Relaxed structures from a DFT study of the aqueous cleavage of the Ge-Si bond of GeH2(SiH3)-SiH3 (a cluster model of SiGe) by H3PO4; 3 further explicit waters

They can include metastable forms and fragments. Learned potentials proposed many of the starting structures.

The reactants' complex (1 Ge, 17 H, 7 O, 1 P and 2 Si atoms, singlet), relaxed in B3LYP-D4 in a continuum of water:
28
pbc="F F F"
Si 2.917 0.31 -1.436
Ge 0.695 0.78 -2.181
Si 0.035 3.035 -1.74
O -0.343 -0.964 2.996
P 0.867 -0.404 2.152
O 1.209 -1.475 1.045
O 0.381 0.907 1.436
O 2.052 -0.147 2.996
O -2.419 -1.555 1.487
O -0.729 -2.672 -0.336
O -2.071 1.022 0.615
H 3.875 1.017 -2.329
H 3.211 -1.144 -1.506
H 3.144 0.785 -0.05
H 0.643 0.552 -3.711
H -0.321 -0.19 -1.551
H 0.209 3.377 -0.306
H 0.867 3.968 -2.546
H -1.39 3.248 -2.109
H -1.174 -1.212 2.48
H 0.461 -1.88 0.516
H -0.581 0.955 1.103
H -1.983 -2.092 0.783
H -3.171 -2.07 1.816
H -0.606 -3.633 -0.409
H -0.797 -2.346 -1.249
H -2.408 0.147 0.916
H -2.574 1.681 1.117

The products' complex (1 Ge, 17 H, 7 O, 1 P and 2 Si atoms, singlet), relaxed in B3LYP-D4 in a continuum of water:
28
pbc="F F F"
Si -1.048 1.178 -3.022
Ge -2.421 -0.417 -1.878
Si -2.916 1.945 1.531
O 0.453 -1.878 -0.661
P -0.181 -0.739 0.228
O -0.254 -1.252 1.713
O 0.546 0.557 0.084
O -1.676 -0.705 -0.185
O 1.992 -1.027 3
O 3.117 0.316 0.894
O 3.054 -1.892 -0.715
H 0.305 0.611 -3.227
H -1.685 1.441 -4.337
H -0.972 2.434 -2.24
H -3.826 0.058 -1.489
H -2.447 -1.824 -2.495
H -2.559 2.319 0.142
H -3.898 0.836 1.517
H -3.522 3.119 2.209
H 1.47 -1.886 -0.709
H 0.62 -1.188 2.234
H 3.673 1.11 0.889
H 2.55 -0.543 2.343
H 2.429 -1.883 3.128
H 2.22 0.587 0.572
H -1.701 1.533 2.272
H 3.27 -1.082 -0.193
H 3.407 -1.729 -1.604
